Relaxed structures from a DFT study of the aqueous equilibrium [Au(NH3)(H2O)3]³⁺ ⇌ [Au(NH3)(OH)(H2O)2]²⁺ + H⁺

They can include metastable forms and fragments. Learned potentials proposed many of the starting structures.

A dissolved species (1 Au, 9 H, 1 N and 3 O atoms, charge +3, singlet), relaxed in B3LYP-D4 in a continuum of water:
14
pbc="F F F"
Au 0.027 -0.03 0.075
N 0.053 -0.692 -1.823
H 0.702 -1.489 -1.9
H -0.891 -0.987 -2.11
H 0.375 0.069 -2.441
O -1.983 -0.067 0.012
O 2.041 -0.054 0.022
O 0.062 0.597 2.023
H -2.355 -0.708 0.655
H -0.802 0.493 2.474
H 2.426 -0.311 0.888
H 2.412 0.827 -0.203
H -2.372 0.81 0.224
H 0.306 1.543 2.104

A dissolved species (1 Au, 9 H, 1 N and 3 O atoms, charge +3, singlet), relaxed in B3LYP-D4 in a continuum of water:
14
pbc="F F F"
Au 0.057 -0.014 -0.053
N -1.53 -1.018 0.659
H -2.093 -1.371 -0.128
H -2.106 -0.382 1.229
H -1.218 -1.809 1.24
O -1.191 0.84 -1.384
O 1.194 -0.944 1.322
O 1.694 0.942 -0.823
H 2.362 1.156 -0.139
H 1.529 -0.319 2.002
H -0.893 0.697 -2.308
H 1.979 -1.37 0.914
H -1.263 1.811 -1.252
H 1.479 1.782 -1.279

A dissolved species (1 Au, 9 H, 1 N and 3 O atoms, charge +3, singlet), relaxed in B3LYP-D4 in a continuum of water:
14
pbc="F F F"
Au 0.036 0.086 -0.038
N -0.128 -1.818 -0.662
H 0.593 -2.021 -1.369
H -1.061 -1.97 -1.071
H -0.005 -2.451 0.143
O 2.013 -0.023 -0.416
O 0.231 2.035 0.551
O -1.952 0.084 0.275
H 2.5 -0.498 0.292
H 2.424 0.865 -0.497
H 0.571 2.118 1.466
H -0.622 2.516 0.525
H -2.179 0.417 1.17
H -2.421 0.658 -0.369

A dissolved species (1 Au, 9 H, 1 N and 3 O atoms, charge +3, singlet), relaxed in B3LYP-D4 in a continuum of water:
14
pbc="F F F"
Au -0.043 0.026 -0.156
N 0.511 0.412 1.737
H -0.144 1.095 2.146
H 0.477 -0.462 2.284
H 1.467 0.795 1.769
O -0.67 -0.304 -2.077
O -1.916 -0.196 0.557
O 1.827 0.254 -0.866
H 0.038 -0.658 -2.655
H -1.419 -0.934 -2.129
H -2.572 0.301 0.022
H -2.198 -1.136 0.554
H 2.471 -0.36 -0.452
H 2.172 1.165 -0.735

A dissolved species (1 Au, 9 H, 1 N and 3 O atoms, charge +3, singlet), relaxed in B3LYP-D4 in a continuum of water:
14
pbc="F F F"
Au -0.028 -0.075 -0.132
N 0.637 0.39 1.707
H 0.001 1.079 2.134
H 0.651 -0.465 2.284
H 1.588 0.785 1.664
O -0.713 -0.634 -1.979
O -1.849 -0.327 0.694
O 1.783 0.184 -0.969
H -1.68 -0.513 -2.084
H -0.286 -0.138 -2.709
H -2.515 0.278 0.302
H -2.181 -1.242 0.564
H 2.467 -0.422 -0.611
H 2.125 1.099 -0.866

A dissolved species with 12 outer waters (1 Au, 33 H, 1 N and 15 O atoms, charge +3, singlet), relaxed in B3LYP-D4 in a continuum of water:
50
pbc="F F F"
Au -0.689 -1.165 -0.346
N -2.21 -2.274 0.382
H -2.761 -2.672 -0.386
H -2.792 -1.602 0.917
H -1.868 -3.034 1.01
O -1.998 -0.43 -1.685
O 0.544 -1.985 0.997
O 0.733 0.095 -1.075
H 1.717 -0.106 -0.832
H 0.873 -1.259 1.716
H -1.491 -0.205 -2.544
H 1.375 -2.396 0.539
H -2.38 0.47 -1.317
H 0.5 1.013 -0.708
O 1.235 -0.326 2.702
H 0.512 0.352 2.683
H 2.06 0.144 2.434
O 2.618 -2.917 -0.15
H 3.034 -2.039 -0.343
H 3.216 -3.366 0.468
O 3.574 0.891 1.863
H 4.365 0.656 2.375
H 3.563 1.862 1.846
O -3.13 0.194 1.629
H -3.925 0.35 2.161
H -3.216 0.779 0.842
O -0.558 0.22 -3.72
H 0.29 0.225 -3.239
H -0.458 -0.453 -4.412
O -0.954 -4.201 2.078
H -1.208 -4.204 3.015
H -0.197 -3.589 2.023
O -0.813 1.427 2.451
H -0.989 2.057 3.166
H -1.674 0.973 2.267
O -4.458 3.255 -2.151
H -4.121 3.447 -3.041
H -4.653 4.126 -1.77
O -2.795 1.729 -0.664
H -3.373 2.327 -1.206
H -1.937 2.186 -0.513
O 4.795 0.635 -2.531
H 4.926 -0.012 -3.243
H 4.43 1.416 -2.976
O -0.149 2.312 -0.031
H -0.31 2.102 0.926
H 0.357 3.139 -0.053
O 3.189 -0.325 -0.561
H 3.425 0.138 0.279
H 3.774 0.039 -1.274

A dissolved species (1 Au, 8 H, 1 N and 3 O atoms, charge +2, singlet), relaxed in B3LYP-D4 in a continuum of water:
13
pbc="F F F"
Au 0.009 -0.286 0.102
N -1.189 1.311 0.351
H -1.713 1.504 -0.513
H -1.852 1.13 1.116
H -0.625 2.138 0.589
O -0.522 -0.927 1.86
O 1.185 -1.964 -0.119
O 0.567 0.273 -1.819
H -0.006 -0.413 2.509
H 2.068 -1.766 -0.489
H 1.331 -2.414 0.738
H -0.175 0.231 -2.455
H 0.921 1.183 -1.869

A dissolved species (1 Au, 8 H, 1 N and 3 O atoms, charge +2, singlet), relaxed in B3LYP-D4 in a continuum of water:
13
pbc="F F F"
Au -0.057 -0.231 0.092
N -1.317 1.305 0.412
H -0.815 2.2 0.329
H -2.076 1.284 -0.283
H -1.723 1.233 1.354
O -0.488 -0.928 1.856
O 1.186 -1.84 -0.228
O 0.281 0.464 -1.838
H 0.11 -0.475 2.48
H 2.103 -1.576 -0.445
H 1.242 -2.404 0.571
H 0.924 1.199 -1.866
H 0.63 -0.228 -2.434

A dissolved species (1 Au, 8 H, 1 N and 3 O atoms, charge +2, singlet), relaxed in B3LYP-D4 in a continuum of water:
13
pbc="F F F"
Au -0.159 -0.18 0.062
N 0.133 1.329 1.358
H -0.449 2.137 1.098
H -0.118 1.023 2.308
H 1.122 1.615 1.351
O -0.36 -1.399 1.564
O -0.067 1.169 -1.518
O -0.509 -1.738 -1.235
H 0.844 1.302 -1.846
H 0.54 -1.698 1.795
H -0.584 -2.587 -0.753
H -0.597 0.882 -2.288
H 0.204 -1.856 -1.896

A dissolved species with 12 outer waters (1 Au, 32 H, 1 N and 15 O atoms, charge +2, singlet), relaxed in B3LYP-D4 in a continuum of water:
49
pbc="F F F"
Au 0.961 0.142 0.8
N 0.224 2.003 0.564
H -0.617 1.956 -0.056
H -0.054 2.374 1.478
H 0.951 2.628 0.15
O 0.848 0.479 2.735
O 1.761 -1.718 1.039
O 1.031 -0.198 -1.212
H 1.133 -0.343 3.194
H 1.75 -1.997 2.008
H 1.298 -2.438 0.474
H 0.101 -0.507 -1.526
H 1.255 0.616 -1.775
O -1.927 -3.401 -1.104
H -2.586 -3.467 -0.394
H -2.19 -4.07 -1.757
O -1.625 0.018 -4.502
H -0.91 -0.222 -5.11
H -1.432 0.945 -4.229
O 1.717 -2.037 3.619
H 2.602 -2.139 4.059
H 1.122 -2.677 4.038
O 2.269 3.547 -0.694
H 2.044 4.472 -0.877
H 2.089 3.066 -1.535
O 0.73 -3.595 -0.371
H 1.201 -3.634 -1.218
H -0.226 -3.531 -0.61
O -2.12 1.6 -0.965
H -2.714 1.615 -0.173
H -1.984 0.655 -1.2
O -1.326 -0.856 -1.947
H -1.456 -0.702 -2.917
H -1.608 -1.774 -1.731
O 1.476 1.878 -2.726
H 0.567 2.157 -3.018
H 1.976 1.686 -3.534
O -1.744 1.105 3.38
H -2.076 0.434 3.996
H -0.818 0.827 3.168
O -3.524 1.678 1.364
H -2.887 1.429 2.08
H -4.251 1.042 1.439
O -1.09 2.48 -3.323
H -1.348 3.351 -3.661
H -1.572 2.356 -2.47
O 4.182 -2.192 4.719
H 4.589 -3.072 4.666
H 4.206 -1.969 5.664
